Relaxed structures: Fm-3m TiN(100) on Fm-3m Rb2Te(111)

10 cells of TiN(100) on 3 of Rb2Te(111), with [01-1] along [10-1]; the film is strained by +4.2% and +0.3% in the plane and −0.7% along its normal. The learned potential PET-MAD placed the film on the substrate, for up to three pairs of terminations. DFT then relaxed up to 6 Å on each side of the interface, with the rest of the substrate held and the rest of the film rigid, and the same atoms of each slab alone.

The interface (60 N, 24 Rb, 12 Te and 60 Ti atoms), relaxed in r2SCAN+rVV10:
156
Lattice="6.0023 0 0 -3.0011 15.5943 0 0 0 43.2" pbc="T T F"
Rb -0.002 3.47 6.724
Rb 2.999 8.668 6.724
Rb -0.002 13.866 6.724
Te 6 0.004 7.905
Te 2.999 5.203 7.905
Te -0.002 10.401 7.905
Rb 3.005 1.74 9.172
Rb 0.004 6.938 9.172
Rb 3.005 12.136 9.172
Rb 0 0 11.607
Rb 3.001 5.198 11.607
Rb 0 10.396 11.607
Te 3.001 1.733 12.833
Te 0 6.931 12.833
Te 3.001 12.129 12.833
Rb 0 3.465 14.058
Rb 3.001 8.664 14.058
Rb 0 13.862 14.058
Rb 3.001 1.733 16.508
Rb 0 6.931 16.508
Rb 3.001 12.129 16.508
Te 0 3.465 17.734
Te 3.001 8.664 17.734
Te 0 13.862 17.734
Rb 0 0 18.959
Rb 3.001 5.198 18.959
Rb 0 10.396 18.959
Rb -0.002 3.446 21.36
Rb 2.999 8.655 21.409
Rb 0 13.882 21.399
Te 0 0.04 22.527
Te 2.999 5.174 22.529
Te -0.001 10.38 22.579
Rb 3 1.784 23.181
Rb -0.003 6.874 23.194
Rb 2.999 12.125 23.156
N 1.518 2.64 25.95
N 4.511 2.639 25.951
N 1.498 5.783 25.991
N 4.53 5.784 25.99
N -1.493 8.864 25.98
N 1.522 8.864 25.98
Ti 0.013 10.446 26.019
N -1.5 12.015 25.96
N 1.527 12.016 25.959
N -1.475 15.118 26.005
N 1.502 15.117 26.006
Ti 0.014 1.061 26.071
Ti 0.013 4.191 26.121
Ti 3.012 4.264 26.061
Ti 3.015 7.314 26.133
Ti 3.015 10.401 26.14
Ti 0.014 13.563 26.134
Ti 3.016 1.054 26.182
Ti 0.014 7.339 26.201
Ti 3.014 13.618 26.152
N 0.014 1.096 28.069
N 3.015 1.087 28.114
Ti 1.516 2.658 28.093
Ti 4.512 2.659 28.094
N 0.014 4.2 28.079
N 3.014 4.201 28.064
Ti 1.522 5.736 28.117
Ti 4.507 5.735 28.116
N 0.013 7.323 28.124
N 3.015 7.329 28.089
Ti -1.475 8.918 28.115
Ti 1.501 8.918 28.116
N 0.014 10.447 28.054
N 3.015 10.441 28.09
Ti -1.475 11.975 28.096
Ti 1.504 11.976 28.097
N 0.014 13.561 28.086
N 3.015 13.557 28.098
Ti -1.497 15.131 28.128
Ti 1.524 15.131 28.128
Ti 0.015 1.084 30.169
Ti 3.016 1.088 30.174
N 1.514 2.646 30.202
N 4.516 2.647 30.202
Ti 0.013 4.204 30.168
Ti 3.014 4.209 30.165
N 1.515 5.764 30.211
N 4.514 5.765 30.211
Ti 0.015 7.327 30.179
Ti 3.015 7.318 30.175
N -1.487 8.884 30.21
N 1.515 8.884 30.209
Ti 0.014 10.445 30.166
Ti 3.014 10.444 30.168
N -1.487 12.003 30.203
N 1.515 12.003 30.203
Ti 0.014 13.557 30.174
Ti 3.014 13.567 30.173
N -1.487 15.121 30.215
N 1.515 15.121 30.216
N 0.016 1.086 32.269
N 3.017 1.086 32.269
Ti 1.514 2.646 32.292
Ti 4.515 2.646 32.292
N 0.016 4.205 32.269
N 3.017 4.205 32.269
Ti 1.514 5.765 32.292
Ti 4.515 5.765 32.292
N 0.016 7.324 32.269
N 3.017 7.324 32.269
Ti -1.487 8.884 32.292
Ti 1.514 8.884 32.292
N 0.016 10.443 32.269
N 3.017 10.443 32.269
Ti -1.487 12.003 32.292
Ti 1.514 12.003 32.292
N 0.016 13.562 32.269
N 3.017 13.562 32.269
Ti -1.487 15.122 32.292
Ti 1.514 15.122 32.292
Ti 0.014 1.085 34.36
Ti 3.016 1.085 34.36
N 1.516 2.645 34.38
N 4.518 2.645 34.38
Ti 0.014 4.204 34.36
Ti 3.016 4.204 34.36
N 1.516 5.764 34.38
N 4.518 5.764 34.38
Ti 0.014 7.323 34.36
Ti 3.016 7.323 34.36
N -1.485 8.883 34.38
N 1.516 8.883 34.38
Ti 0.014 10.442 34.36
Ti 3.016 10.442 34.36
N -1.485 12.002 34.38
N 1.516 12.002 34.38
Ti 0.014 13.561 34.36
Ti 3.016 13.561 34.36
N -1.485 15.121 34.38
N 1.517 15.121 34.38
Ti 1.516 2.644 36.339
Ti 4.518 2.644 36.339
Ti 1.516 5.763 36.339
Ti 4.518 5.763 36.339
Ti -1.485 8.882 36.339
Ti 1.516 8.882 36.339
Ti -1.485 12.001 36.339
Ti 1.516 12.001 36.339
Ti -1.485 15.12 36.339
Ti 1.516 15.12 36.339
N 0.018 1.087 36.498
N 3.019 1.087 36.498
N 0.018 4.206 36.498
N 3.019 4.206 36.498
N 0.018 7.325 36.498
N 3.019 7.325 36.498
N 0.018 10.444 36.498
N 3.019 10.444 36.498
N 0.018 13.562 36.498
N 3.019 13.562 36.498

The strained slab of Fm-3m TiN(100) alone (60 N and 60 Ti atoms), relaxed in r2SCAN+rVV10:
120
Lattice="6.0023 0 0 -3.0011 15.5943 0 0 0 24" pbc="T T F"
N 1.516 2.65 6.738
N 4.518 2.65 6.738
N 1.516 5.769 6.738
N 4.518 5.769 6.738
N -1.485 8.887 6.737
N 1.516 8.887 6.738
N -1.485 12.006 6.738
N 1.516 12.006 6.738
N -1.485 15.125 6.737
N 1.516 15.125 6.737
Ti 0.016 1.09 6.893
Ti 3.017 1.09 6.893
Ti 0.016 4.209 6.893
Ti 3.017 4.209 6.893
Ti 0.016 7.327 6.893
Ti 3.017 7.327 6.893
Ti 0.016 10.446 6.893
Ti 3.017 10.446 6.893
Ti 0.016 13.565 6.893
Ti 3.017 13.565 6.893
N 0.016 1.09 8.85
N 3.017 1.09 8.85
N 0.016 4.209 8.85
N 3.017 4.209 8.85
N 0.016 7.328 8.85
N 3.017 7.328 8.85
N 0.016 10.447 8.85
N 3.017 10.447 8.85
N 0.016 13.566 8.85
N 3.017 13.566 8.85
Ti 1.516 2.65 8.881
Ti 4.518 2.65 8.881
Ti 1.516 5.769 8.881
Ti 4.518 5.769 8.881
Ti -1.485 8.888 8.881
Ti 1.516 8.888 8.881
Ti -1.485 12.006 8.881
Ti 1.516 12.006 8.881
Ti -1.485 15.125 8.881
Ti 1.516 15.125 8.881
Ti 0.016 1.09 10.935
Ti 3.017 1.09 10.935
Ti 0.016 4.209 10.935
Ti 3.017 4.209 10.935
Ti 0.016 7.328 10.935
Ti 3.017 7.328 10.935
Ti 0.016 10.447 10.935
Ti 3.017 10.447 10.935
Ti 0.016 13.566 10.935
Ti 3.017 13.566 10.935
N 1.516 2.65 10.977
N 4.518 2.65 10.977
N 1.516 5.769 10.977
N 4.517 5.769 10.977
N -1.485 8.887 10.977
N 1.516 8.887 10.977
N -1.485 12.006 10.977
N 1.516 12.006 10.977
N -1.485 15.125 10.977
N 1.516 15.125 10.977
N 0.017 1.09 13.034
N 3.018 1.09 13.034
N 0.017 4.209 13.034
N 3.018 4.209 13.034
N 0.017 7.328 13.034
N 3.018 7.328 13.034
N 0.017 10.447 13.034
N 3.018 10.447 13.034
N 0.017 13.566 13.034
N 3.018 13.566 13.034
Ti 1.515 2.65 13.058
Ti 4.516 2.65 13.058
Ti 1.515 5.769 13.058
Ti 4.516 5.769 13.058
Ti -1.486 8.888 13.058
Ti 1.515 8.888 13.058
Ti -1.486 12.007 13.058
Ti 1.515 12.007 13.058
Ti -1.486 15.126 13.058
Ti 1.515 15.126 13.058
Ti 0.016 1.089 15.126
Ti 3.017 1.089 15.126
N 1.518 2.649 15.146
N 4.519 2.649 15.146
Ti 0.016 4.208 15.126
Ti 3.017 4.208 15.126
N 1.518 5.768 15.146
N 4.519 5.768 15.146
Ti 0.016 7.327 15.126
Ti 3.017 7.327 15.126
N -1.483 8.887 15.146
N 1.518 8.887 15.146
Ti 0.016 10.446 15.126
Ti 3.017 10.446 15.126
N -1.483 12.006 15.146
N 1.518 12.006 15.146
Ti 0.016 13.565 15.126
Ti 3.017 13.565 15.126
N -1.483 15.124 15.146
N 1.518 15.124 15.146
Ti 1.518 2.648 17.105
Ti 4.519 2.648 17.105
Ti 1.518 5.767 17.105
Ti 4.519 5.767 17.105
Ti -1.483 8.886 17.105
Ti 1.518 8.886 17.105
Ti -1.483 12.005 17.105
Ti 1.518 12.005 17.105
Ti -1.483 15.123 17.105
Ti 1.518 15.123 17.105
N 0.019 1.091 17.264
N 3.02 1.091 17.264
N 0.019 4.21 17.264
N 3.02 4.21 17.264
N 0.019 7.329 17.264
N 3.02 7.329 17.264
N 0.019 10.447 17.264
N 3.02 10.447 17.264
N 0.019 13.566 17.264
N 3.02 13.566 17.264
